Relaxed point defects in GeZn2S4 (I-4)

Each is one defect in a periodic cell, named by the atoms that it adds and removes. Nearby atoms may have rearranged, and its site needn't be the most stable one. Unless it was free, the lattice is the bulk crystal's, which may come from another functional.

One S vacancy (Ge9S35Zn18), relaxed in r2SCAN:
62
Lattice="0 0 -10.6433 7.8216 -7.8216 -5.3217 -15.6432 0 10.6433" pbc="T T T"
S 6.388 -6.554 -11.976
Zn 2.551 -2.577 -10.676
Zn 2.614 -7.818 -10.629
Ge 0.015 -5.211 -10.631
Ge 5.184 -5.22 -10.607
S -1.31 -6.418 -9.288
S 3.907 -6.432 -9.257
S 1.322 -4.035 -9.27
S -1.269 -1.151 -9.275
Zn -0.003 -7.818 -7.97
Zn -0.037 -2.592 -8.018
Zn 5.266 -7.806 -7.905
S -3.794 -6.572 -6.694
S 1.42 -6.519 -6.666
S -1.413 -3.924 -6.657
S 3.791 -3.927 -6.678
S -3.796 -1.298 -6.658
Zn -4.932 -4.988 -5.55
Zn 5.218 -5.288 -5.39
Zn 0.016 -5.21 -5.312
Ge -7.792 -2.607 -5.307
Ge -2.558 -2.574 -5.307
Ge 2.61 -2.61 -5.324
Ge -7.572 -7.541 -5.065
S -1.281 -6.636 -3.952
S 3.919 -6.632 -3.956
S -9.117 -3.851 -4.003
S 1.297 -3.792 -3.957
S -3.885 -3.781 -3.935
S -6.497 -1.427 -3.942
S -1.269 -1.406 -3.933
Zn 2.608 -5.214 -2.656
Zn -2.579 -5.231 -2.624
Zn -8.002 -5.01 -2.413
S -4.032 -6.546 -1.366
S -6.356 -3.89 -1.351
S 1.197 -6.535 -1.345
S -11.623 -3.907 -1.335
S -1.175 -3.906 -1.347
S -9.237 -1.32 -1.343
S -4.013 -1.325 -1.34
S 1.135 -1.275 -1.291
Ge -5.183 -5.238 0.029
Zn -7.814 -2.596 0.022
Zn -2.516 -2.535 0.034
Ge -10.418 -0.016 0.035
Ge -5.198 -0.008 0.008
S -3.868 -4.019 1.347
S -6.516 -6.403 1.376
S -9.121 -4.014 1.358
S -11.77 -1.172 1.371
S -6.521 -1.195 1.372
Zn -5.181 -2.605 2.638
Zn -10.453 -2.61 2.665
S -8.984 -6.519 3.989
S -6.616 -3.942 3.959
S -14.24 -1.304 3.967
S -9 -1.321 3.975
Zn -15.615 -0.009 5.348
Zn -10.426 -0.013 5.326
S -11.718 -1.425 6.677
Zn -13.103 -0.094 8.014
